Relaxed structures from a DFT study of Sb substituting for Si at the (211) twin boundary in C11b WSi2

They can include metastable forms and reference structures, such as a clean host or a free molecule. Learned potentials proposed many of the starting structures, and made any amorphous part.

A periodic cell (SbSi53W27), relaxed in r2SCAN:
81
Lattice="9.6348 0 0 0 9.6348 0 4.8174 4.8174 11.7056" pbc="T T T"
W 3.212 0.001 0.002
W 6.42 0.001 0.002
W 9.633 3.215 0.002
W 9.633 6.423 0.002
Si 1.671 1.674 1.249
Si 7.961 1.674 1.249
Si 1.671 7.964 1.249
Si 7.961 7.964 1.249
Si 4.816 1.609 1.289
Si 1.606 4.819 1.289
Si 4.816 4.819 1.288
Si 8.026 4.819 1.289
Si 4.816 8.029 1.289
Si 3.223 3.225 2.62
Si 6.409 3.225 2.62
Si 9.633 3.231 2.622
Si 3.223 6.412 2.62
Si 6.409 6.412 2.62
Si 9.633 6.407 2.622
Si 3.228 9.636 2.622
Si 6.404 9.636 2.622
Sb 9.633 9.636 2.58
W 1.637 1.64 3.932
W 4.816 1.611 3.906
W 7.995 1.64 3.932
W 1.608 4.819 3.906
W 4.816 4.819 3.908
W 8.024 4.819 3.906
W 1.637 7.998 3.932
W 4.816 8.027 3.906
W 7.995 7.998 3.932
Si 3.22 3.223 5.207
Si 6.412 3.223 5.207
Si 9.633 3.221 5.202
Si 3.22 6.415 5.207
Si 6.411 6.415 5.207
Si 9.633 6.416 5.202
Si 3.218 9.636 5.202
Si 6.413 9.636 5.202
Si 9.633 9.636 5.269
Si 4.816 4.819 6.523
Si 8.026 4.819 6.521
Si 11.24 4.819 6.521
Si 4.816 8.029 6.521
Si 8.018 8.021 6.526
Si 11.248 8.021 6.526
Si 4.816 11.244 6.521
Si 8.018 11.251 6.525
Si 11.248 11.251 6.526
W 6.422 3.213 7.808
W 9.633 3.215 7.809
W 12.845 3.213 7.808
W 6.422 6.424 7.808
W 9.633 6.422 7.808
W 12.845 6.424 7.808
W 6.42 9.636 7.809
W 9.633 9.636 7.807
W 12.847 9.636 7.808
Si 4.816 4.819 9.083
Si 8.029 4.819 9.094
Si 11.237 4.819 9.094
Si 4.816 8.032 9.094
Si 8.027 8.03 9.092
Si 11.239 8.03 9.092
Si 4.816 11.24 9.094
Si 8.027 11.242 9.092
Si 11.239 11.243 9.092
Si 6.422 6.425 10.404
Si 9.633 6.426 10.412
Si 12.845 6.425 10.404
Si 6.423 9.636 10.412
Si 9.633 9.636 10.403
Si 12.844 9.636 10.412
Si 6.422 12.848 10.403
Si 9.633 12.846 10.412
Si 12.845 12.848 10.404
W 4.816 4.819 11.641
W 8.037 8.04 11.698
W 11.229 8.04 11.698
W 8.037 11.232 11.698
W 11.229 11.232 11.698

A periodic cell (SbSi107W54), relaxed in r2SCAN with the first 27 atoms held:
162
Lattice="9.3358 3.9674 0 -2.8725 7.9348 0 0 0 25.8618" pbc="T T T"
W 0.801 2.884 0
Si 3.208 4.11 0
Si 0.976 5.38 0
Si 8.158 5.38 0
W 2.955 6.852 0
Si -1.82 8.077 0
Si 5.362 8.077 0
Si 3.13 9.347 0
W 5.109 10.819 0
Si 2.856 1.69 1.214
Si 5.011 5.657 1.214
Si 7.165 9.625 1.214
W 5.042 3.079 1.57
W 0.015 7.047 1.57
W 7.197 7.046 1.57
Si 0.013 4.447 1.991
Si 7.195 4.447 1.991
Si 2.168 8.414 1.991
Si 0.013 4.447 23.871
Si 7.195 4.447 23.871
Si 2.168 8.414 23.871
W 5.042 3.079 24.292
W 0.015 7.047 24.292
W 7.197 7.046 24.292
Si 2.856 1.69 24.648
Si 5.011 5.657 24.648
Si 7.165 9.625 24.648
Si 0.036 1.904 2.441
Si 2.19 5.872 2.441
Si 4.344 9.839 2.441
W 2.143 3.313 2.954
W 4.298 7.28 2.954
W 6.452 11.247 2.953
Si 4.285 4.709 3.42
Si -0.742 8.676 3.419
Si 6.439 8.676 3.419
Si 4.315 2.174 3.857
Si -0.712 6.141 3.857
Si 6.469 6.141 3.857
W -0.718 3.568 4.336
W 6.463 3.568 4.337
W 1.436 7.536 4.338
Si 1.431 4.983 4.834
Si 8.612 4.983 4.832
Si 3.584 8.95 4.835
Si 1.444 2.44 5.26
Si 3.597 6.407 5.262
Si 5.752 10.374 5.26
W 3.594 3.836 5.761
W -1.435 7.803 5.757
W 5.747 7.803 5.76
Si -1.44 5.235 6.223
Si 5.741 5.235 6.225
Si 0.714 9.202 6.226
Si 5.748 2.696 6.686
Si 0.721 6.665 6.688
Si 7.902 6.665 6.686
W 0.714 4.097 7.154
W 7.896 4.095 7.152
W 2.87 8.063 7.159
Si 0.712 1.525 7.648
Si 2.864 5.492 7.657
Si 5.02 9.456 7.653
Si 2.876 2.951 8.082
Si -2.15 6.914 8.077
Si 5.03 6.917 8.083
W 5.031 4.365 8.576
W -0.002 8.329 8.567
W 7.18 8.331 8.575
Si 7.183 5.758 9.047
Si -0.006 5.757 9.055
Si 2.145 9.728 9.053
Si 0.021 3.221 9.494
Si 7.21 3.217 9.487
Si 2.17 7.188 9.511
W 0.015 0.65 9.953
W 2.164 4.62 9.966
W 4.316 8.593 9.974
Si 2.113 2.066 10.462
Si 4.285 6.008 10.464
Si 6.428 9.996 10.479
Si 4.298 3.48 10.929
Si -0.745 7.452 10.914
Si 6.454 7.45 10.909
W -0.75 4.836 11.345
W 6.47 4.841 11.332
W 1.367 8.834 11.317
Si -0.689 2.265 11.707
Si 1.356 6.203 11.727
Si 3.605 10.266 11.728
W 1.349 1.08 12.931
Si 3.336 2.548 12.93
Si 1.107 3.805 12.932
Si 8.312 3.811 12.932
W 3.563 5.006 12.931
Si -1.649 6.527 12.93
Si 5.652 6.466 12.93
Sb 3.312 7.751 12.932
W 5.752 9.013 12.931
Si 1.354 6.204 14.135
Si 3.604 10.267 14.134
Si -0.691 2.265 14.154
W -0.751 4.836 14.517
W 6.468 4.842 14.53
W 1.365 8.835 14.545
Si 4.296 3.48 14.933
Si -0.747 7.453 14.947
Si 6.452 7.451 14.953
Si 2.112 2.066 15.4
Si 4.283 6.008 15.398
Si 6.427 9.996 15.383
W 0.013 0.651 15.909
W 2.163 4.62 15.895
W 4.314 8.594 15.887
Si 0.02 3.221 16.369
Si 7.208 3.217 16.375
Si 2.168 7.188 16.351
Si -0.007 5.757 16.807
Si 7.181 5.758 16.814
Si 2.144 9.728 16.808
W 5.029 4.365 17.286
W -0.004 8.329 17.295
W 7.179 8.331 17.287
Si 2.875 2.951 17.779
Si -2.151 6.914 17.785
Si 5.029 6.917 17.779
Si 0.711 1.525 18.214
Si 2.863 5.492 18.205
Si 5.018 9.456 18.209
W 0.713 4.097 18.708
W 7.895 4.095 18.71
W 2.869 8.063 18.703
Si 5.747 2.696 19.176
Si 0.72 6.665 19.174
Si 7.901 6.666 19.176
Si -1.44 5.234 19.639
Si 5.74 5.235 19.637
Si 0.713 9.202 19.636
W 3.593 3.836 20.1
W -1.436 7.803 20.105
W 5.747 7.803 20.102
Si 1.443 2.44 20.602
Si 3.597 6.407 20.599
Si 5.751 10.374 20.602
Si 1.43 4.983 21.028
Si 8.612 4.983 21.03
Si 3.584 8.95 21.027
W -0.719 3.568 21.526
W 6.463 3.568 21.525
W 1.436 7.536 21.525
Si 4.315 2.173 22.005
Si -0.712 6.141 22.005
Si 6.469 6.141 22.005
Si 4.285 4.709 22.441
Si -0.742 8.676 22.442
Si 6.439 8.676 22.442
W 2.143 3.313 22.908
W 4.298 7.28 22.908
W 6.452 11.247 22.909
Si 0.036 1.904 23.421
Si 2.19 5.872 23.42
Si 4.344 9.839 23.42

A periodic cell (SbSi107W54), relaxed in r2SCAN with the first 27 atoms held:
162
Lattice="9.3358 3.9674 0 -2.8725 7.9348 0 0 0 25.8618" pbc="T T T"
W 0.801 2.884 0
Si 3.208 4.11 0
Si 0.976 5.38 0
Si 8.158 5.38 0
W 2.955 6.852 0
Si -1.82 8.077 0
Si 5.362 8.077 0
Si 3.13 9.347 0
W 5.109 10.819 0
Si 2.856 1.69 1.214
Si 5.011 5.657 1.214
Si 7.165 9.625 1.214
W 5.042 3.079 1.57
W 0.015 7.047 1.57
W 7.197 7.046 1.57
Si 0.013 4.447 1.991
Si 7.195 4.447 1.991
Si 2.168 8.414 1.991
Si 0.013 4.447 23.871
Si 7.195 4.447 23.871
Si 2.168 8.414 23.871
W 5.042 3.079 24.292
W 0.015 7.047 24.292
W 7.197 7.046 24.292
Si 2.856 1.69 24.648
Si 5.011 5.657 24.648
Si 7.165 9.625 24.648
Si 0.034 1.905 2.439
Si 2.189 5.872 2.437
Si 4.344 9.84 2.437
W 4.297 7.281 2.949
W 2.142 3.314 2.951
W 6.451 11.249 2.952
Si 4.284 4.71 3.415
Si -0.744 8.677 3.417
Si 6.438 8.677 3.417
Si 4.313 2.174 3.853
Si -0.714 6.141 3.855
Si 6.467 6.142 3.855
W -0.721 3.569 4.333
W 6.461 3.57 4.332
W 1.434 7.536 4.332
Si 1.427 4.984 4.828
Si 8.609 4.985 4.831
Si 3.585 8.954 4.822
Si 1.439 2.441 5.256
Si 3.596 6.409 5.251
Si 5.749 10.377 5.257
W 3.591 3.836 5.752
W -1.437 7.805 5.757
W 5.743 7.805 5.753
Si -1.446 5.235 6.221
Si 5.739 5.237 6.22
Si 0.712 9.203 6.215
Si 5.746 2.7 6.679
Si 0.714 6.666 6.681
Si 7.898 6.667 6.684
W 0.707 4.096 7.145
W 7.891 4.098 7.15
W 2.867 8.07 7.137
Si 0.704 1.528 7.647
Si 2.867 5.49 7.628
Si 5.013 9.463 7.649
Si 2.874 2.942 8.065
Si -2.16 6.917 8.074
Si 5.028 6.918 8.072
W 5.027 4.367 8.568
W -0.004 8.33 8.571
W 7.171 8.332 8.569
Si -0.02 5.753 9.049
Si 2.143 9.741 9.049
Si 7.163 5.761 9.051
Si 2.189 7.213 9.434
Si 0.011 3.222 9.497
Si 7.194 3.224 9.496
W 2.174 4.602 9.895
W -0.006 0.66 9.953
W 4.312 8.591 9.951
Si 2.122 2.076 10.463
Si 4.278 6.021 10.461
Si 6.407 9.992 10.466
Si 4.291 3.494 10.943
Si 6.423 7.44 10.919
Si -0.823 7.49 10.893
W -0.806 4.821 11.344
W 6.444 4.845 11.349
W 1.405 8.876 11.338
Si -0.723 2.27 11.716
Si 3.595 10.199 11.718
Sb 1.42 6.251 11.828
W 1.351 1.077 12.94
Si 3.34 2.551 12.947
Si 8.273 3.815 12.919
Si -1.694 6.516 12.938
Si 5.518 6.513 12.925
W 5.674 9.013 12.94
W 3.58 5.02 12.983
Si 1.062 3.715 13.054
Si 3.347 7.844 13.12
Si 3.606 10.234 14.147
Si -0.729 2.251 14.157
Si 1.424 6.255 14.303
W -0.749 4.84 14.528
W 6.449 4.85 14.518
W 1.416 8.822 14.542
Si 4.3 3.475 14.948
Si 6.451 7.443 14.94
Si -0.746 7.453 14.942
Si 2.122 2.053 15.407
Si 4.275 6.021 15.391
Si 6.424 9.993 15.392
W 0.013 0.648 15.912
W 2.168 4.604 15.927
W 4.314 8.582 15.886
Si 0.018 3.213 16.376
Si 7.205 3.221 16.369
Si 2.188 7.197 16.42
Si -0.012 5.753 16.823
Si 7.175 5.755 16.811
Si 2.15 9.729 16.816
W 5.031 4.36 17.291
W 0.001 8.326 17.3
W 7.177 8.328 17.29
Si 2.88 2.941 17.797
Si -2.152 6.913 17.788
Si 5.033 6.915 17.785
Si 0.711 1.521 18.218
Si 2.87 5.484 18.228
Si 5.021 9.456 18.216
W 0.714 4.093 18.716
W 7.895 4.093 18.71
W 2.874 8.064 18.72
Si 5.75 2.697 19.182
Si 0.721 6.662 19.185
Si 7.902 6.663 19.179
Si -1.441 5.232 19.642
Si 5.743 5.233 19.642
Si 0.715 9.199 19.647
W 3.595 3.834 20.108
W -1.434 7.801 20.107
W 5.748 7.801 20.105
Si 1.443 2.438 20.607
Si 3.599 6.406 20.609
Si 5.752 10.373 20.605
Si 1.431 4.981 21.036
Si 8.612 4.981 21.032
Si 3.588 8.951 21.038
W -0.718 3.567 21.528
W 6.464 3.568 21.529
W 1.437 7.534 21.529
Si 4.316 2.172 22.009
Si -0.712 6.139 22.008
Si 6.47 6.14 22.008
Si 4.285 4.708 22.446
Si -0.742 8.675 22.445
Si 6.44 8.675 22.445
W 2.144 3.312 22.91
W 4.299 7.28 22.911
W 6.452 11.247 22.91
Si 0.036 1.904 23.424
Si 2.191 5.871 23.426
Si 4.346 9.839 23.426

A periodic cell (SbSi107W54), relaxed in r2SCAN with the first 27 atoms held:
162
Lattice="9.3358 3.9674 0 -2.8725 7.9348 0 0 0 25.8618" pbc="T T T"
W 0.801 2.884 0
Si 3.208 4.11 0
Si 0.976 5.38 0
Si 8.158 5.38 0
W 2.955 6.852 0
Si -1.82 8.077 0
Si 5.362 8.077 0
Si 3.13 9.347 0
W 5.109 10.819 0
Si 2.856 1.69 1.214
Si 5.011 5.657 1.214
Si 7.165 9.625 1.214
W 5.042 3.079 1.57
W 0.015 7.047 1.57
W 7.197 7.046 1.57
Si 0.013 4.447 1.991
Si 7.195 4.447 1.991
Si 2.168 8.414 1.991
Si 0.013 4.447 23.871
Si 7.195 4.447 23.871
Si 2.168 8.414 23.871
W 5.042 3.079 24.292
W 0.015 7.047 24.292
W 7.197 7.046 24.292
Si 2.856 1.69 24.648
Si 5.011 5.657 24.648
Si 7.165 9.625 24.648
Si 0.035 1.905 2.44
Si 2.19 5.873 2.438
Si 4.344 9.841 2.439
W 2.143 3.313 2.954
W 4.298 7.282 2.953
W 6.452 11.248 2.956
Si 4.286 4.711 3.413
Si -0.743 8.676 3.418
Si 6.439 8.677 3.419
Si 4.315 2.174 3.854
Si -0.713 6.142 3.856
Si 6.469 6.143 3.857
W -0.719 3.57 4.339
W 6.462 3.57 4.337
W 1.435 7.536 4.336
Si 1.431 4.984 4.829
Si 8.61 4.983 4.834
Si 3.586 8.953 4.831
Si 1.441 2.44 5.258
Si 3.599 6.412 5.255
Si 5.751 10.377 5.261
W 3.597 3.842 5.75
W -1.433 7.805 5.764
W 5.747 7.806 5.762
Si -1.442 5.237 6.225
Si 5.741 5.237 6.225
Si 0.72 9.198 6.216
Si 5.75 2.701 6.687
Si 0.723 6.662 6.683
Si 7.899 6.667 6.684
W 0.716 4.095 7.157
W 7.892 4.099 7.157
W 2.87 8.069 7.152
Si 2.871 5.509 7.643
Si 0.705 1.518 7.655
Si 5.012 9.464 7.653
Si 2.901 2.969 8.017
Si -2.156 6.917 8.085
Si 5.032 6.921 8.084
W 5.028 4.363 8.587
W 0.012 8.312 8.565
W 7.174 8.338 8.578
Si 0.003 5.766 9.057
Si 7.16 5.757 9.06
Si 2.158 9.723 9.068
Si 7.193 3.214 9.502
Si -0.077 3.258 9.466
Si 2.192 7.201 9.507
W 2.18 4.684 9.938
W -0.035 0.622 9.967
W 4.33 8.59 9.963
Sb 2.098 2.111 10.54
Si 4.285 6.042 10.481
Si 6.428 9.989 10.49
Si 6.45 7.455 10.943
Si 4.382 3.517 10.982
Si -0.707 7.375 10.961
W -0.73 4.848 11.37
W 6.457 4.86 11.363
W 1.482 8.794 11.393
Si 1.478 6.227 11.746
Si 3.641 10.202 11.733
Si -0.73 2.274 11.757
W 3.524 5.035 12.947
Si 5.495 6.519 12.938
W 5.666 9.009 12.943
W 1.361 1.067 12.994
Si 3.387 2.54 12.993
Si 8.281 3.817 12.957
Si -1.699 6.512 12.96
Si 3.271 7.772 12.993
Si 1.102 3.827 13.054
Si -0.727 2.275 14.149
Si 1.434 6.244 14.154
Si 3.596 10.206 14.155
W 6.435 4.846 14.517
W -0.752 4.851 14.531
W 1.421 8.807 14.537
Si 6.442 7.445 14.942
Si 4.301 3.482 14.968
Si -0.735 7.44 14.956
Si 2.111 2.054 15.397
Si 4.267 6.023 15.391
Si 6.418 9.991 15.399
W 0 0.649 15.902
W 2.156 4.612 15.894
W 4.312 8.579 15.897
Si 0.011 3.215 16.373
Si 7.198 3.219 16.369
Si 2.172 7.179 16.377
Si -0.012 5.753 16.814
Si 7.168 5.754 16.808
Si 2.145 9.719 16.817
W 5.021 4.359 17.291
W -0.005 8.326 17.291
W 7.173 8.327 17.29
Si 2.871 2.945 17.785
Si -2.156 6.914 17.784
Si 5.026 6.913 17.784
Si 0.705 1.52 18.212
Si 2.861 5.486 18.214
Si 5.014 9.455 18.213
W 0.711 4.093 18.709
W 7.89 4.093 18.71
W 2.865 8.059 18.71
Si 5.744 2.695 19.178
Si 0.717 6.661 19.178
Si 7.897 6.662 19.177
Si -1.444 5.232 19.639
Si 5.738 5.232 19.641
Si 0.711 9.199 19.641
W 3.59 3.833 20.104
W -1.437 7.801 20.103
W 5.744 7.801 20.103
Si 1.44 2.437 20.603
Si 3.595 6.405 20.604
Si 5.749 10.372 20.603
Si 1.428 4.981 21.031
Si 8.609 4.981 21.03
Si 3.583 8.948 21.031
W -0.721 3.567 21.526
W 6.461 3.567 21.527
W 1.434 7.534 21.526
Si 4.313 2.172 22.006
Si -0.714 6.139 22.006
Si 6.467 6.139 22.006
Si 4.283 4.707 22.443
Si -0.744 8.675 22.443
Si 6.438 8.675 22.443
W 2.142 3.312 22.908
W 4.296 7.279 22.909
W 6.451 11.246 22.908
Si 0.034 1.903 23.421
Si 2.189 5.871 23.422
Si 4.344 9.838 23.422

A periodic cell (SbSi107W54), relaxed in r2SCAN with the first 27 atoms held:
162
Lattice="9.3358 3.9674 0 -2.8725 7.9348 0 0 0 25.8618" pbc="T T T"
W 0.801 2.884 0
Si 3.208 4.11 0
Si 0.976 5.38 0
Si 8.158 5.38 0
W 2.955 6.852 0
Si -1.82 8.077 0
Si 5.362 8.077 0
Si 3.13 9.347 0
W 5.109 10.819 0
Si 2.856 1.69 1.214
Si 5.011 5.657 1.214
Si 7.165 9.625 1.214
W 5.042 3.079 1.57
W 0.015 7.047 1.57
W 7.197 7.046 1.57
Si 0.013 4.447 1.991
Si 7.195 4.447 1.991
Si 2.168 8.414 1.991
Si 0.013 4.447 23.871
Si 7.195 4.447 23.871
Si 2.168 8.414 23.871
W 5.042 3.079 24.292
W 0.015 7.047 24.292
W 7.197 7.046 24.292
Si 2.856 1.69 24.648
Si 5.011 5.657 24.648
Si 7.165 9.625 24.648
Si 0.038 1.906 2.439
Si 2.193 5.873 2.437
Si 4.347 9.841 2.438
W 2.147 3.315 2.951
W 4.302 7.283 2.953
W 6.456 11.25 2.954
Si 4.29 4.712 3.417
Si -0.738 8.678 3.417
Si 6.443 8.678 3.419
Si 4.321 2.177 3.853
Si -0.707 6.143 3.856
Si 6.474 6.144 3.856
W -0.712 3.571 4.337
W 6.469 3.572 4.335
W 1.441 7.539 4.334
Si 1.438 4.985 4.829
Si 8.619 4.986 4.832
Si 3.593 8.954 4.83
Si 1.453 2.441 5.252
Si 3.606 6.412 5.257
Si 5.76 10.38 5.259
W 3.603 3.842 5.755
W -1.424 7.807 5.762
W 5.757 7.809 5.761
Si -1.434 5.238 6.223
Si 5.75 5.24 6.223
Si 0.728 9.211 6.213
Si 5.76 2.704 6.683
Si 0.736 6.67 6.676
Si 7.911 6.67 6.686
W 0.727 4.096 7.149
W 7.905 4.103 7.154
W 2.879 8.069 7.151
Si 0.721 1.534 7.648
Si 2.882 5.498 7.648
Si 5.03 9.465 7.649
Si 2.896 2.959 8.069
Si -2.143 6.925 8.079
Si 5.039 6.922 8.079
W 5.041 4.373 8.577
W 7.194 8.339 8.584
W 0.033 8.354 8.552
Si 0.029 5.709 9.005
Si 2.172 9.742 9.05
Si 7.177 5.772 9.053
Si 0.02 3.226 9.516
Si 7.206 3.232 9.491
Si 2.2 7.197 9.499
W -0.006 0.679 9.945
W 4.327 8.586 9.95
W 2.181 4.628 9.956
Si 2.148 2.138 10.448
Si 4.296 6.029 10.473
Si 6.369 9.958 10.478
Si 4.329 3.491 10.948
Si 6.46 7.443 10.943
Sb -0.7 7.431 11.004
W 6.46 4.857 11.348
W -0.737 4.8 11.402
W 1.515 8.858 11.364
Si -0.697 2.267 11.741
Si 3.645 10.219 11.715
Si 1.599 6.21 11.774
Si 3.323 2.542 12.923
W 3.539 5.026 12.949
Si 5.494 6.508 12.925
W 5.63 8.996 12.938
W 1.307 1.102 13.029
Si 1.086 3.807 13.024
Si 8.244 3.834 12.954
Si 3.264 7.783 13.013
Si -1.795 6.487 13.095
Si 1.393 6.238 14.144
Si -0.744 2.27 14.176
Si 3.57 10.204 14.151
W 6.424 4.843 14.514
W 1.392 8.815 14.525
W -0.764 4.833 14.555
Si 4.27 3.47 14.939
Si 6.419 7.434 14.95
Si -0.74 7.453 14.982
Si 2.098 2.06 15.405
Si 4.245 6.017 15.387
Si 6.398 9.979 15.431
W -0.014 0.642 15.917
W 2.14 4.615 15.897
W 4.293 8.576 15.892
Si 0.001 3.209 16.386
Si 7.177 3.215 16.37
Si 2.153 7.18 16.369
Si 7.154 5.748 16.813
Si -0.025 5.75 16.825
Si 2.126 9.718 16.809
W 5.006 4.356 17.284
W -0.018 8.326 17.299
W 7.157 8.321 17.297
Si 2.859 2.945 17.786
Si -2.168 6.91 17.794
Si 5.011 6.909 17.784
Si 0.694 1.517 18.221
Si 2.848 5.486 18.213
Si 5 9.452 18.215
W 0.7 4.091 18.715
W 7.878 4.089 18.713
W 2.854 8.058 18.709
Si 5.732 2.693 19.177
Si 0.708 6.66 19.183
Si 7.887 6.657 19.182
Si -1.454 5.229 19.644
Si 5.727 5.229 19.639
Si 0.702 9.199 19.644
W 3.581 3.832 20.104
W -1.446 7.799 20.108
W 5.735 7.798 20.105
Si 1.433 2.436 20.606
Si 3.587 6.404 20.604
Si 5.74 10.37 20.605
Si 1.422 4.98 21.034
Si 8.602 4.979 21.033
Si 3.575 8.947 21.031
W -0.727 3.565 21.528
W 6.454 3.565 21.527
W 1.428 7.533 21.528
Si 4.308 2.171 22.008
Si -0.719 6.138 22.008
Si 6.462 6.138 22.007
Si 4.279 4.707 22.444
Si -0.748 8.674 22.445
Si 6.433 8.673 22.444
W 2.138 3.311 22.91
W 4.293 7.278 22.909
W 6.447 11.245 22.909
Si 0.032 1.903 23.423
Si 2.187 5.87 23.423
Si 4.341 9.838 23.422

A periodic cell (SbSi107W54), relaxed in r2SCAN with the first 27 atoms held:
162
Lattice="9.3358 3.9674 0 -2.8725 7.9348 0 0 0 25.8618" pbc="T T T"
W 0.801 2.884 0
Si 3.208 4.11 0
Si 0.976 5.38 0
Si 8.158 5.38 0
W 2.955 6.852 0
Si -1.82 8.077 0
Si 5.362 8.077 0
Si 3.13 9.347 0
W 5.109 10.819 0
Si 2.856 1.69 1.214
Si 5.011 5.657 1.214
Si 7.165 9.625 1.214
W 5.042 3.079 1.57
W 0.015 7.047 1.57
W 7.197 7.046 1.57
Si 0.013 4.447 1.991
Si 7.195 4.447 1.991
Si 2.168 8.414 1.991
Si 0.013 4.447 23.871
Si 7.195 4.447 23.871
Si 2.168 8.414 23.871
W 5.042 3.079 24.292
W 0.015 7.047 24.292
W 7.197 7.046 24.292
Si 2.856 1.69 24.648
Si 5.011 5.657 24.648
Si 7.165 9.625 24.648
Si 0.035 1.905 2.44
Si 2.189 5.871 2.438
Si 4.346 9.84 2.434
W 2.143 3.312 2.957
W 4.298 7.28 2.952
W 6.452 11.248 2.955
Si 4.285 4.707 3.416
Si -0.744 8.675 3.42
Si 6.439 8.676 3.418
Si 4.316 2.169 3.85
Si -0.714 6.141 3.857
Si 6.469 6.142 3.856
W -0.72 3.569 4.341
W 6.462 3.571 4.335
W 1.434 7.534 4.337
Si 1.426 4.981 4.83
Si 8.61 4.984 4.834
Si 3.589 8.956 4.819
Si 3.601 6.409 5.248
Si 1.44 2.438 5.26
Si 5.751 10.376 5.26
W 3.596 3.828 5.756
W -1.438 7.804 5.764
W 5.747 7.804 5.762
Si -1.446 5.233 6.225
Si 5.745 5.234 6.226
Si 0.711 9.204 6.223
Si 5.753 2.701 6.682
Si 0.713 6.667 6.681
Si 7.897 6.665 6.691
W 2.882 8.081 7.12
W 0.711 4.099 7.162
W 7.894 4.099 7.16
Si 2.89 5.431 7.59
Si 0.697 1.53 7.655
Si 5.023 9.466 7.656
Si 2.865 2.944 8.095
Si -2.163 6.92 8.085
Si 5.042 6.917 8.083
W 5.03 4.366 8.592
W 7.173 8.321 8.583
W -0.033 8.35 8.574
Si -0.087 5.715 9.052
Si 7.182 5.755 9.071
Si 2.148 9.799 9.074
Si 0.02 3.208 9.515
Si 7.221 3.227 9.518
Sb 2.18 7.154 9.542
W 0.016 0.653 9.971
W 2.162 4.56 10.002
W 4.369 8.618 9.979
Si 2.114 2.054 10.506
Si 4.368 5.977 10.542
Si 6.442 10.005 10.498
Si 4.298 3.475 10.98
Si 6.462 7.447 10.955
Si -0.74 7.456 10.958
W -0.75 4.842 11.364
W 6.476 4.84 11.376
W 1.393 8.859 11.421
Si -0.7 2.265 11.733
Si 3.616 10.207 11.745
Si 1.383 6.177 11.866
Si -1.696 6.515 12.947
Si 5.499 6.514 12.949
W 5.669 9.008 12.945
W 1.351 1.074 12.951
Si 3.315 2.57 12.982
Si 1.089 3.797 12.958
Si 8.291 3.81 12.976
W 3.521 5.052 12.954
Si 3.252 7.786 12.998
Si -0.714 2.272 14.159
Si 1.436 6.258 14.193
Si 3.593 10.21 14.155
W -0.743 4.848 14.519
W 6.446 4.849 14.521
W 1.408 8.826 14.538
Si -0.739 7.45 14.946
Si 6.447 7.449 14.943
Si 4.298 3.488 14.951
Si 2.115 2.06 15.406
Si 4.268 6.028 15.391
Si 6.421 9.993 15.391
W 0.006 0.649 15.902
W 2.159 4.62 15.908
W 4.314 8.585 15.9
Si 0.018 3.222 16.37
Si 7.2 3.22 16.37
Si 2.174 7.193 16.383
Si -0.012 5.757 16.812
Si 7.172 5.757 16.809
Si 2.145 9.729 16.815
W 5.024 4.365 17.29
W -0.006 8.331 17.294
W 7.177 8.33 17.287
Si 2.874 2.949 17.788
Si -2.155 6.915 17.784
Si 5.028 6.917 17.784
Si 0.706 1.524 18.214
Si 2.862 5.491 18.215
Si 5.016 9.458 18.212
W 0.711 4.096 18.711
W 7.893 4.096 18.71
W 2.867 8.064 18.713
Si 5.746 2.698 19.178
Si 0.718 6.665 19.178
Si 7.899 6.665 19.176
Si -1.443 5.234 19.639
Si 5.739 5.235 19.64
Si 0.712 9.202 19.641
W 3.591 3.836 20.105
W -1.437 7.803 20.104
W 5.745 7.803 20.103
Si 1.441 2.44 20.603
Si 3.596 6.407 20.604
Si 5.75 10.375 20.603
Si 1.429 4.983 21.031
Si 8.61 4.983 21.03
Si 3.584 8.951 21.032
W -0.72 3.568 21.527
W 6.462 3.569 21.527
W 1.435 7.536 21.527
Si 4.314 2.173 22.006
Si -0.714 6.141 22.006
Si 6.468 6.141 22.006
Si 4.284 4.709 22.444
Si -0.743 8.676 22.443
Si 6.438 8.676 22.443
W 2.142 3.313 22.909
W 4.297 7.28 22.91
W 6.451 11.248 22.909
Si 0.035 1.904 23.421
Si 2.189 5.872 23.422
Si 4.344 9.839 23.422
